Relaxed point defects in Tb2Rh3Si5 (C2/c)

Each is one defect in a periodic cell, named by the atoms that it adds and removes. Nearby atoms may have rearranged, and its site needn't be the most stable one. Unless it was free, the lattice is the bulk crystal's, which may come from another functional.

One interstitial H atom (HRh6Si10Tb4), relaxed in r2SCAN with the lattice free:
21
Lattice="-2.8198 0.0081 5.0363 -11.3389 5.7865 10.1526 -22.6817 0.0287 20.2838" pbc="T T T"
Tb -6.195 1.482 6.417
H -7.729 3.037 6.978
Si -8.595 1.217 8.415
Rh -10.393 4.149 10.724
Si -12.165 2.563 11.323
Rh -12.034 0.083 11.398
Si -12.057 5.777 11.405
Rh -13.47 0.025 13.91
Si -13.445 2.618 13.9
Si -13.466 5.708 13.927
Si -15.525 1.235 14.366
Tb -17.921 1.531 16.367
Rh -16.53 4.175 17.128
Rh -20.388 1.615 18.316
Tb -18.975 4.265 19.07
Si -21.362 4.569 21.041
Si -23.4 3.207 21.538
Si -24.814 3.253 24.053
Rh -26.42 1.624 24.76
Si -28.204 4.621 27.073
Tb -30.64 4.308 29.096
